Relaxed crystal structures

WNi3P4 (P-6m2), relaxed in r2SCAN+rVV10:
{"group": "P-6m2", "cell": {"a": 3.39, "c": 10.407}, "sites": [["W", "1a", 0, 0, 0], ["Ni", "1b", 0, 0, 0.5], ["Ni", "2g", 0, 0, 0.2618], ["P", "2h", "1/3", "2/3", 0.1444], ["P", "2h", "1/3", "2/3", 0.3847]]}

WNi3P4 (P63/mmc), relaxed in r2SCAN+rVV10:
{"group": "P6_3/mmc", "cell": {"a": 3.369, "c": 20.792}, "sites": [["W", "2b", 0, 0, 0.25], ["Ni", "2a", 0, 0, 0], ["Ni", "4e", 0, 0, 0.1186], ["P", "4f", "1/3", "2/3", 0.1768], ["P", "4f", "2/3", "1/3", 0.0569]]}

WNi3P4 (P21/m), relaxed in r2SCAN+rVV10:
{"group": "P2_1/m", "cell": {"a": 7.895, "b": 3.331, "c": 7.922, "beta": 98.94}, "sites": [["W", "2e", 0.1043, 0.25, 0.8994], ["Ni", "2e", 0.622, 0.25, 0.3831], ["Ni", "2e", 0.4006, 0.25, 0.1303], ["Ni", "2e", 0.8711, 0.25, 0.6097], ["P", "2e", 0.3981, 0.25, 0.8311], ["P", "2e", 0.9184, 0.25, 0.334], ["P", "2e", 0.3389, 0.25, 0.4184], ["P", "2e", 0.7959, 0.25, 0.879]]}

WNi3P4 (P21/c), relaxed in r2SCAN+rVV10:
{"group": "P2_1/c", "cell": {"a": 20.786, "b": 6.755, "c": 5.851, "beta": 90.1}, "sites": [["Ni", "4e", 0.0017, 0.1045, 0.1994], ["P", "4e", 0.0432, 0.1169, 0.5639], ["P", "4e", 0.074, 0.6155, 0.5645], ["Ni", "4e", 0.1187, 0.1086, 0.2948], ["Ni", "4e", 0.1161, 0.6089, 0.2056], ["P", "4e", 0.1649, 0.1205, 0.9318], ["P", "4e", 0.1852, 0.6235, 0.9224], ["Ni", "4e", 0.2362, 0.1179, 0.2266], ["Ni", "4e", 0.2343, 0.6126, 0.2758], ["P", "4e", 0.2911, 0.1252, 0.5786], ["P", "4e", 0.2977, 0.625, 0.5845], ["W", "4e", 0.3677, 0.1305, 0.2506], ["W", "4e", 0.3674, 0.6184, 0.2474], ["P", "4e", 0.4411, 0.1263, 0.581], ["P", "4e", 0.4394, 0.6246, 0.5848], ["Ni", "4e", 0.5006, 0.1244, 0.2491]]}

WNi3P4 (P-1), relaxed in r2SCAN+rVV10:
{"group": "P-1", "cell": {"a": 6.118, "b": 5.114, "c": 6.804, "alpha": 89.24, "beta": 98.92, "gamma": 89.85}, "sites": [["W", "2i", 0.218, 0.0087, 0.1443], ["Ni", "2i", 0.3208, 0.977, 0.574], ["Ni", "2i", 0.7865, 0.5155, 0.3838], ["Ni", "2i", 0.6867, 0.4901, 0.9155], ["P", "2i", 0.5784, 0.1764, 0.1147], ["P", "2i", 0.9663, 0.8098, 0.6049], ["P", "2i", 0.4335, 0.6756, 0.3813], ["P", "2i", 0.0506, 0.3205, 0.8802]]}

WNi3P4 (C2/m), relaxed in r2SCAN+rVV10:
{"group": "C2/m", "cell": {"a": 16.677, "b": 3.268, "c": 8.012, "beta": 111.54}, "sites": [["W", "4i", 0.9491, 0, 0.1108], ["Ni", "4i", 0.8005, 0, 0.1759], ["Ni", "4i", 0.7033, 0, 0.3483], ["Ni", "4i", 0.5599, 0, 0.4019], ["P", "4i", 0.5707, 0, 0.1344], ["P", "4i", 0.1554, 0, 0.5017], ["P", "4i", 0.7995, 0, 0.883], ["P", "4i", 0.41, 0, 0.3]]}

WNi3P4 (P-6m2), relaxed in r2SCAN+rVV10:
{"group": "P-6m2", "cell": {"a": 3.367, "c": 20.827}, "sites": [["P", "1e", "2/3", "1/3", 0], ["Ni", "2g", 0, 0, 0.0596], ["P", "2h", "1/3", "2/3", 0.1179], ["W", "2g", 0, 0, 0.1913], ["P", "2h", "1/3", "2/3", 0.2645], ["Ni", "2g", 0, 0, 0.3226], ["P", "2i", "2/3", "1/3", 0.3837], ["Ni", "2g", 0, 0, 0.441], ["P", "1d", "1/3", "2/3", 0.5]]}

WNi3P4 (P-6m2), relaxed in r2SCAN+rVV10:
{"group": "P-6m2", "cell": {"a": 3.415, "c": 10.245}, "sites": [["W", "1a", 0, 0, 0], ["P", "2h", "1/3", "2/3", 0.1446], ["Ni", "2g", 0, 0, 0.2705], ["P", "2i", "2/3", "1/3", 0.3873], ["Ni", "1d", "1/3", "2/3", 0.5]]}

WNi3P4 (P21/m), relaxed in r2SCAN+rVV10:
{"group": "P2_1/m", "cell": {"a": 10.311, "b": 3.336, "c": 5.96, "beta": 90.3}, "sites": [["W", "2e", 0.0044, 0.25, 0.1993], ["Ni", "2e", 0.2668, 0.25, 0.2688], ["Ni", "2e", 0.504, 0.25, 0.2349], ["Ni", "2e", 0.7437, 0.25, 0.2767], ["P", "2e", 0.1199, 0.25, 0.5714], ["P", "2e", 0.3751, 0.25, 0.9174], ["P", "2e", 0.6072, 0.25, 0.5795], ["P", "2e", 0.8357, 0.25, 0.919]]}

WNi3P4 (Pca21), relaxed in r2SCAN+rVV10:
{"group": "Pca2_1", "cell": {"a": 6.745, "b": 20.844, "c": 5.855}, "sites": [["P", "4a", 0.1149, 0.9831, 0.56], ["Ni", "4a", 0.1029, 0.0609, 0.3031], ["Ni", "4a", 0.6033, 0.0562, 0.1965], ["P", "4a", 0.1163, 0.1014, 0.9377], ["P", "4a", 0.6149, 0.1329, 0.9377], ["Ni", "4a", 0.1078, 0.1773, 0.2056], ["Ni", "4a", 0.6082, 0.1742, 0.2958], ["P", "4a", 0.1208, 0.2235, 0.5689], ["P", "4a", 0.6232, 0.2438, 0.5776], ["Ni", "4a", 0.1192, 0.2945, 0.2739], ["Ni", "4a", 0.6112, 0.2922, 0.2248], ["P", "4a", 0.1256, 0.351, 0.9207], ["P", "4a", 0.6239, 0.3556, 0.9173], ["W", "4a", 0.1277, 0.4255, 0.2503], ["W", "4a", 0.6218, 0.4251, 0.2534], ["P", "4a", 0.1248, 0.5002, 0.9188]]}

WNi3P4 (C2/m), relaxed in r2SCAN+rVV10:
{"group": "C2/m", "cell": {"a": 17.7, "b": 3.243, "c": 7.348, "beta": 103.44}, "sites": [["W", "4i", 0.2071, 0, 0.2225], ["Ni", "4i", 0.0896, 0, 0.3971], ["Ni", "4i", 0.3687, 0, 0.2992], ["Ni", "4i", 0.4853, 0, 0.163], ["P", "4i", 0.0405, 0, 0.6583], ["P", "4i", 0.2011, 0, 0.8819], ["P", "4i", 0.3124, 0, 0.5355], ["P", "4i", 0.3989, 0, 0.8917]]}
